Relaxed structures from a DFT study of F on O's site in a stack of monoclinic ZrO2(010) between TiN(001) electrodes

They can include metastable forms and reference structures, such as a clean host or a free molecule. Learned potentials proposed many of the starting structures, and made any amorphous part.

A periodic cell (FN60O111Ti60Zr56, net moment 0.6 μB), relaxed in r2SCAN:
288
Lattice="10.6607 0 0 3.6445 10.1684 0 0.1102 0.0105 29.9772" pbc="T T T"
Ti 9.621 1.459 0.022
Ti 5.59 2.361 0.034
Ti 3.803 4.831 0.049
N 12.364 5.226 0.044
Ti 10.278 5.696 0.032
N 8.233 6.082 0.004
Ti 4.486 8.946 0.043
Ti 3.179 0.58 0.077
N 7.606 1.877 0.069
Ti 7.917 3.979 0.099
N 5.878 4.398 0.052
Ti 6.194 6.481 0.057
Ti 12.655 7.25 0.086
N 10.626 7.767 0.066
Ti 8.562 8.128 0.086
N 6.488 8.625 0.065
Ti 10.89 9.934 0.1
Ti 5.231 0.158 2.109
N 3.155 0.583 2.099
Ti 1.082 0.991 2.064
N 9.68 1.423 2.094
N 5.539 2.28 2.113
Ti 3.459 2.716 2.105
N 1.404 3.112 2.08
Ti 10.008 3.527 2.052
N 7.938 3.968 2.111
N 3.784 4.815 2.117
Ti 12.37 5.227 2.13
N 10.307 5.652 2.119
N 6.173 6.505 2.122
Ti 4.105 6.922 2.137
N 12.696 7.347 2.128
Ti 10.634 7.762 2.146
N 8.56 8.203 2.136
Ti 6.484 8.626 2.136
N 4.416 9.043 2.097
Ti 13.002 9.48 2.061
N 10.942 9.895 2.148
Ti 7.62 1.853 2.155
Ti 5.855 4.387 2.152
Ti 8.242 6.093 2.158
N 5.227 0.155 4.217
Ti 3.149 0.582 4.191
N 1.09 1 4.191
Ti 9.69 1.421 4.208
N 7.615 1.845 4.239
Ti 5.541 2.274 4.224
N 3.473 2.694 4.199
Ti 1.395 3.118 4.219
N 10.001 3.536 4.227
Ti 7.946 3.956 4.233
N 5.864 4.385 4.242
Ti 3.784 4.81 4.228
N 12.379 5.235 4.244
Ti 10.32 5.643 4.237
N 8.246 6.079 4.237
Ti 6.175 6.502 4.233
N 4.105 6.931 4.217
Ti 12.69 7.359 4.22
Ti 8.567 8.203 4.232
N 6.489 8.627 4.228
Ti 4.402 9.062 4.215
N 13.013 9.473 4.231
Ti 10.963 9.89 4.244
N 10.627 7.774 4.257
Ti 5.222 0.164 6.309
N 3.158 0.573 6.318
Ti 1.091 1.007 6.309
N 9.683 1.417 6.339
Ti 7.606 1.822 6.326
Ti 3.484 2.665 6.288
N 1.41 3.114 6.323
N 7.935 3.951 6.322
N 3.8 4.811 6.303
N 10.312 5.658 6.339
Ti 8.255 6.075 6.32
N 6.178 6.513 6.32
Ti 4.1 6.953 6.295
N 12.698 7.359 6.339
N 8.555 8.202 6.337
Ti 6.496 8.628 6.324
N 4.424 9.059 6.322
N 10.941 9.892 6.339
N 5.549 2.267 6.354
Ti 9.992 3.535 6.413
Ti 5.881 4.387 6.352
Ti 12.384 5.244 6.385
Ti 10.623 7.777 6.385
Ti 13.018 9.471 6.396
Ti 3.825 4.808 8.289
N 5.22 0.153 8.408
Ti 3.183 0.608 8.433
N 1.09 1.025 8.414
Ti 9.679 1.412 8.4
Ti 5.506 2.227 8.437
N 3.489 2.695 8.392
Ti 1.496 3.046 8.373
Ti 7.913 3.931 8.369
Ti 10.261 5.652 8.391
N 8.249 6.064 8.398
Ti 6.17 6.533 8.374
N 4.115 6.935 8.388
Ti 12.79 7.381 8.403
Ti 8.486 8.223 8.385
Ti 4.489 9.052 8.377
Ti 10.872 9.942 8.379
N 7.596 1.815 8.482
N 5.863 4.393 8.512
N 12.411 5.249 8.51
N 10.608 7.772 8.518
N 6.49 8.626 8.52
N 10.007 3.529 8.551
N 13.044 9.48 8.571
O 3.067 0.478 10.408
O 6.189 6.538 10.429
O 1.422 3.221 10.475
F 3.906 4.758 10.464
O 4.505 9.127 10.472
O 11.034 9.769 10.465
O 5.617 2.427 10.64
O 7.886 3.718 10.553
O 8.434 8.2 10.584
O 9.493 1.443 10.672
Zr 9.892 3.541 10.708
Zr 6.044 4.562 10.721
Zr 12.575 5.357 10.667
O 10.484 5.603 10.693
O 12.619 7.445 10.655
Zr 10.351 7.783 10.677
Zr 13.244 9.476 10.818
Zr 6.438 8.506 10.992
Zr 7.214 1.494 11.3
Zr 1.818 1.455 11.551
O 10.804 3.061 12.636
O 0.529 0.36 12.734
O 5.424 4.724 12.706
O 2.442 5.287 12.73
O 6.781 9.817 12.74
O 12.276 9.962 12.706
O 6.013 0.495 12.769
O 5.348 7.589 12.766
O 10.563 7.628 12.778
O 8.164 5.268 12.852
O 2.827 2.379 12.998
O 7.952 2.466 13.024
Zr 9.71 1.435 13.691
Zr 4.145 6.129 13.699
Zr 4.408 1.193 13.768
Zr 9.383 6.354 13.913
Zr 1.464 3.863 14.083
Zr 6.898 4.118 14.066
Zr 10.837 9.305 14.071
Zr 5.473 9.112 14.178
O 4.97 2.893 14.72
O 3.77 7.935 14.738
O 9.042 8.146 14.74
O 10.807 5.358 15.01
O 10.315 2.826 15.083
O 8.645 0.371 15.231
O 2.81 5.275 15.241
O 5.44 5.389 15.22
O 3.332 0.293 15.268
O 0.664 0.254 15.366
O 5.979 0.332 15.376
O 8.098 5.402 15.381
O 2.237 2.848 15.611
O 11.785 8.027 15.557
O 7.476 2.95 15.699
O 6.47 8.01 15.659
Zr 4.008 3.885 16.273
Zr 13.557 9.082 16.258
Zr 9.242 3.887 16.405
Zr 8.243 9.112 16.368
Zr 11.95 6.283 16.692
Zr 1.991 1.149 16.801
Zr 7.327 1.193 16.805
Zr 6.589 6.277 16.781
O 2.961 7.339 17.388
O 8.3 7.366 17.447
O 3.821 2.201 17.451
O 9.071 2.234 17.564
O 10.503 4.918 17.718
O 5.155 4.871 17.783
O 2.492 4.867 17.886
O 4.218 9.92 17.851
O 12.223 9.948 17.904
O 6.88 9.96 17.932
O 9.554 9.954 17.877
O 7.824 4.887 17.961
O 1.092 2.258 18.219
O 10.983 7.334 18.235
O 6.436 2.268 18.279
O 5.627 7.31 18.291
Zr 3.878 6.239 18.896
Zr 9.247 6.267 18.926
Zr 10.041 1.127 18.976
Zr 4.717 1.183 18.988
Zr 6.514 4.007 19.394
Zr 11.861 3.985 19.352
Zr 5.636 9.049 19.392
Zr 10.964 9.073 19.395
O 4.75 2.939 20.05
O 10.103 2.899 20.052
O 3.871 7.978 20.06
O 9.226 7.987 20.095
O 2.604 5.396 20.426
O 10.613 5.37 20.42
O 0.796 0.276 20.486
O 3.458 0.273 20.496
O 6.117 0.291 20.525
O 8.773 0.27 20.511
O 5.269 5.391 20.496
O 7.951 5.394 20.459
O 2.119 2.898 20.805
O 7.391 2.908 20.877
O 6.583 8.011 20.896
O 11.85 7.998 20.899
Zr 9.164 3.938 21.499
Zr 3.832 3.997 21.519
Zr 13.634 9.007 21.535
Zr 8.321 9.043 21.581
Zr 2.082 1.152 21.985
Zr 11.856 6.23 21.976
Zr 6.563 6.268 22.001
Zr 7.354 1.228 22.091
O 3.793 2.297 22.646
O 9.091 2.261 22.698
O 2.84 7.35 22.717
O 8.258 7.363 22.823
O 10.471 4.795 22.924
O 4.205 9.929 22.981
O 9.502 10.068 23.018
O 2.457 4.822 23.087
O 5.131 4.845 23.059
O 7.766 4.848 23.098
O 1.021 2.269 23.31
O 5.458 7.36 23.319
O 6.858 10.109 23.363
O 10.865 7.277 23.466
O 12.122 10.091 23.47
O 6.424 2.344 23.562
Zr 10.141 1.184 24.148
Zr 9.261 5.964 24.121
Zr 3.826 6.214 24.152
Zr 4.7 1.426 24.264
Zr 10.593 9.021 24.538
Zr 12.048 3.801 24.626
Zr 5.511 8.963 24.583
Zr 6.379 4.215 24.699
O 2.768 2.611 25.471
O 10.238 2.646 25.515
O 10.643 5.011 25.546
O 4.008 7.793 25.497
O 5.628 0.079 25.614
O 0.844 0.296 25.59
O 5.181 5.547 25.616
O 2.39 5.648 25.603
O 5.192 2.881 25.654
O 7.946 5.234 25.676
O 9.633 7.399 25.65
O 6.895 8.285 25.806
O 11.958 8.675 25.966
Zr 11.509 6.645 26.536
Zr 7.831 6.991 26.911
Zr 3.789 2.985 27.314
Zr 4.319 6.75 27.299
Zr 10.172 3.632 27.405
Zr 1.31 0.831 27.596
Zr 5.429 0.175 27.727
O 3.346 0.835 27.721
O 9.91 1.33 27.843
O 1.495 2.999 27.828
Zr 12.896 9.444 27.771
O 10.373 5.651 27.925
O 12.935 7.29 27.927
O 4.395 9.007 27.92
O 5.552 2.215 28.026
O 3.87 4.862 27.955
O 6.204 6.576 27.985
O 8.712 8.338 28.043
O 11.028 10.063 28.022
N 10.09 3.557 29.82
N 1.217 0.968 29.86
N 3.574 2.739 29.917
N 4.218 6.922 29.931
N 13.089 9.465 29.915
N 5.323 0.175 29.965
Ti 1.503 3.214 29.974

A periodic cell (FN60O111Ti60Zr56, net moment 0.7 μB), relaxed in r2SCAN:
288
Lattice="10.6607 0 0 3.6445 10.1684 0 0.1102 0.0105 29.9772" pbc="T T T"
Ti 9.599 1.478 0.024
Ti 5.558 2.377 0.038
Ti 1.367 3.217 0
N 12.335 5.244 0.047
Ti 10.249 5.713 0.032
N 8.206 6.1 0.002
Ti 4.456 8.97 0.047
Ti 3.151 0.597 0.081
N 7.581 1.894 0.076
Ti 7.886 3.996 0.106
N 5.852 4.415 0.052
Ti 3.777 4.846 0.052
Ti 6.166 6.501 0.06
Ti 12.632 7.265 0.086
N 10.599 7.784 0.072
Ti 8.531 8.151 0.087
N 6.46 8.646 0.069
Ti 10.865 9.949 0.107
Ti 5.2 0.177 2.117
N 3.124 0.604 2.104
Ti 1.052 1.012 2.069
N 9.65 1.444 2.104
N 5.508 2.3 2.118
Ti 3.429 2.737 2.107
N 1.373 3.131 2.085
Ti 9.978 3.545 2.067
N 7.907 3.988 2.116
N 3.753 4.835 2.115
Ti 12.338 5.248 2.136
N 10.277 5.672 2.12
N 6.143 6.525 2.122
Ti 4.075 6.943 2.134
N 12.667 7.367 2.131
N 8.53 8.223 2.138
Ti 6.45 8.649 2.144
N 4.386 9.064 2.103
Ti 12.973 9.502 2.07
Ti 7.588 1.874 2.162
Ti 5.825 4.404 2.154
Ti 8.213 6.113 2.16
Ti 10.608 7.782 2.15
N 10.911 9.916 2.154
N 5.192 0.179 4.224
Ti 3.113 0.606 4.198
N 1.053 1.024 4.206
Ti 9.654 1.445 4.234
Ti 5.508 2.295 4.227
N 3.437 2.715 4.206
Ti 1.356 3.138 4.227
N 9.964 3.56 4.236
Ti 7.91 3.978 4.238
N 5.827 4.407 4.242
Ti 3.753 4.827 4.212
N 12.345 5.255 4.243
Ti 10.28 5.667 4.243
N 8.213 6.102 4.24
Ti 6.145 6.525 4.227
N 4.074 6.953 4.218
Ti 12.657 7.386 4.233
Ti 8.534 8.227 4.24
N 6.456 8.65 4.23
Ti 4.371 9.09 4.22
N 12.979 9.499 4.237
N 7.58 1.87 4.252
N 10.594 7.8 4.256
Ti 10.929 9.915 4.251
Ti 5.184 0.192 6.314
N 3.116 0.599 6.329
Ti 1.047 1.043 6.335
Ti 7.57 1.855 6.345
Ti 3.434 2.698 6.298
N 1.365 3.145 6.344
N 7.896 3.978 6.35
Ti 5.83 4.41 6.348
N 3.754 4.834 6.292
Ti 8.22 6.095 6.32
N 6.146 6.534 6.32
Ti 4.064 6.963 6.298
N 12.664 7.387 6.338
N 8.521 8.227 6.342
Ti 6.457 8.65 6.319
N 4.39 9.087 6.33
N 10.908 9.922 6.348
N 9.644 1.452 6.366
N 5.504 2.292 6.359
Ti 9.958 3.565 6.408
Ti 12.351 5.266 6.372
N 10.278 5.681 6.353
Ti 10.592 7.805 6.38
Ti 12.989 9.506 6.397
Ti 3.777 4.821 8.308
N 5.181 0.179 8.41
Ti 3.13 0.635 8.449
N 1.045 1.063 8.445
Ti 9.645 1.487 8.438
Ti 5.448 2.248 8.448
N 3.431 2.709 8.398
Ti 1.428 3.11 8.414
Ti 7.836 3.98 8.424
Ti 10.245 5.653 8.411
N 8.226 6.087 8.379
Ti 6.145 6.56 8.385
N 4.086 6.968 8.379
Ti 12.749 7.415 8.389
Ti 8.458 8.254 8.387
Ti 4.461 9.039 8.391
Ti 10.842 9.968 8.39
N 7.539 1.843 8.514
N 5.795 4.425 8.473
N 12.39 5.291 8.497
N 10.577 7.799 8.511
N 6.463 8.644 8.505
N 9.934 3.582 8.632
N 13.019 9.52 8.573
O 3.004 0.476 10.42
O 6.31 6.527 10.392
O 1.35 3.32 10.502
O 7.74 3.787 10.529
O 4.482 9.014 10.463
O 11.028 9.81 10.471
O 5.523 2.445 10.604
O 10.51 5.643 10.631
O 12.569 7.506 10.588
O 8.442 8.239 10.558
O 9.446 1.524 10.675
Zr 5.681 4.636 10.696
Zr 2.102 5.383 10.715
Zr 10.369 7.795 10.673
Zr 13.255 9.52 10.83
Zr 9.725 3.733 10.957
Zr 6.448 8.497 11.029
Zr 7.18 1.568 11.208
F 4.013 6.064 11.437
Zr 1.784 1.559 11.508
O 0.557 0.342 12.639
O 10.807 2.992 12.653
O 12.345 9.885 12.73
O 6.067 0.527 12.762
O 5.537 4.602 12.762
O 8.601 5.018 12.796
O 2.264 5.183 12.815
O 5.582 7.53 12.84
O 10.598 7.628 12.765
O 6.868 9.788 12.761
O 2.834 2.361 12.997
O 8.014 2.429 12.963
Zr 4.171 6.098 13.639
Zr 4.434 1.174 13.745
Zr 9.757 1.364 13.675
Zr 9.525 6.323 13.934
Zr 7.03 4.053 14.016
Zr 1.466 3.804 14.119
Zr 10.86 9.305 14.062
Zr 5.567 9.075 14.181
O 5.017 2.847 14.732
O 3.808 7.902 14.655
O 9.08 8.125 14.732
O 10.331 2.787 15.086
O 10.847 5.316 15.101
O 8.674 0.344 15.229
O 2.87 5.244 15.236
O 5.484 5.372 15.196
O 0.694 0.23 15.32
O 3.38 0.275 15.276
O 8.128 5.399 15.306
O 6.022 0.31 15.38
O 11.829 7.992 15.541
O 2.289 2.817 15.637
O 7.524 2.928 15.678
O 6.503 8.007 15.693
Zr 4.071 3.861 16.243
Zr 13.6 9.047 16.217
Zr 9.284 3.876 16.401
Zr 8.293 9.087 16.366
Zr 12.005 6.26 16.711
Zr 2.037 1.123 16.797
Zr 7.368 1.171 16.803
Zr 6.617 6.244 16.752
O 3.025 7.324 17.365
O 8.355 7.328 17.424
O 3.86 2.181 17.462
O 9.108 2.221 17.558
O 10.535 4.889 17.743
O 5.193 4.847 17.777
O 4.258 9.898 17.824
O 2.524 4.86 17.899
O 7.858 4.861 17.931
O 6.924 9.934 17.937
O 9.597 9.934 17.879
O 12.266 9.926 17.892
O 1.13 2.233 18.221
O 11.032 7.311 18.242
O 6.474 2.25 18.274
O 5.675 7.278 18.292
Zr 3.919 6.217 18.892
Zr 9.279 6.247 18.918
Zr 10.081 1.106 18.961
Zr 4.749 1.168 18.984
Zr 6.545 3.991 19.382
Zr 11.89 3.967 19.352
Zr 5.671 9.025 19.378
Zr 11.002 9.059 19.388
O 3.898 7.96 20.047
O 4.788 2.922 20.055
O 10.132 2.876 20.052
O 9.255 7.971 20.083
O 2.633 5.381 20.431
O 7.978 5.375 20.443
O 10.641 5.351 20.43
O 0.829 0.253 20.476
O 3.49 0.258 20.499
O 6.153 0.27 20.526
O 8.807 0.254 20.502
O 5.299 5.375 20.492
O 2.149 2.88 20.805
O 7.42 2.894 20.874
O 6.611 7.996 20.895
O 11.873 7.986 20.905
Zr 9.192 3.921 21.493
Zr 3.857 3.982 21.515
Zr 13.665 8.99 21.523
Zr 8.352 9.025 21.568
Zr 2.104 1.136 21.982
Zr 11.878 6.217 21.978
Zr 6.584 6.253 21.998
Zr 7.38 1.215 22.086
O 9.115 2.247 22.693
O 3.81 2.287 22.651
O 2.865 7.339 22.713
O 8.283 7.348 22.817
O 10.488 4.782 22.935
O 4.225 9.914 22.976
O 9.519 10.057 23.016
O 2.476 4.811 23.088
O 5.148 4.834 23.057
O 7.781 4.837 23.097
O 1.04 2.255 23.308
O 5.482 7.344 23.32
O 6.877 10.099 23.37
O 10.888 7.261 23.478
O 12.137 10.081 23.474
O 6.448 2.33 23.563
Zr 10.16 1.17 24.143
Zr 9.27 5.954 24.122
Zr 3.841 6.203 24.152
Zr 4.724 1.407 24.253
Zr 10.604 9.011 24.535
Zr 12.047 3.801 24.618
Zr 5.535 8.949 24.583
Zr 6.385 4.202 24.699
O 2.746 2.623 25.491
O 10.24 2.633 25.513
O 4.022 7.788 25.493
O 5.635 0.067 25.617
O 0.866 0.29 25.585
O 5.184 2.867 25.644
O 10.645 4.999 25.558
O 5.181 5.529 25.621
O 2.388 5.658 25.597
O 7.952 5.217 25.681
O 9.637 7.392 25.653
O 6.912 8.253 25.802
O 11.959 8.678 25.974
Zr 11.508 6.644 26.538
Zr 7.844 6.971 26.93
Zr 3.775 2.998 27.312
Zr 4.31 6.758 27.299
Zr 10.151 3.639 27.393
Zr 1.29 0.849 27.583
Zr 5.41 0.186 27.723
O 3.326 0.846 27.727
O 9.888 1.342 27.843
O 1.469 3.011 27.836
Zr 12.875 9.455 27.78
O 10.34 5.663 27.922
O 12.921 7.299 27.933
O 4.371 9.027 27.922
O 5.533 2.227 28.028
O 3.849 4.875 27.955
O 6.192 6.59 27.987
O 8.692 8.353 28.047
O 11.006 10.075 28.029
N 10.062 3.573 29.826
N 1.188 0.987 29.865
N 3.547 2.755 29.917
N 4.193 6.941 29.93
N 13.064 9.483 29.923
N 5.297 0.192 29.968
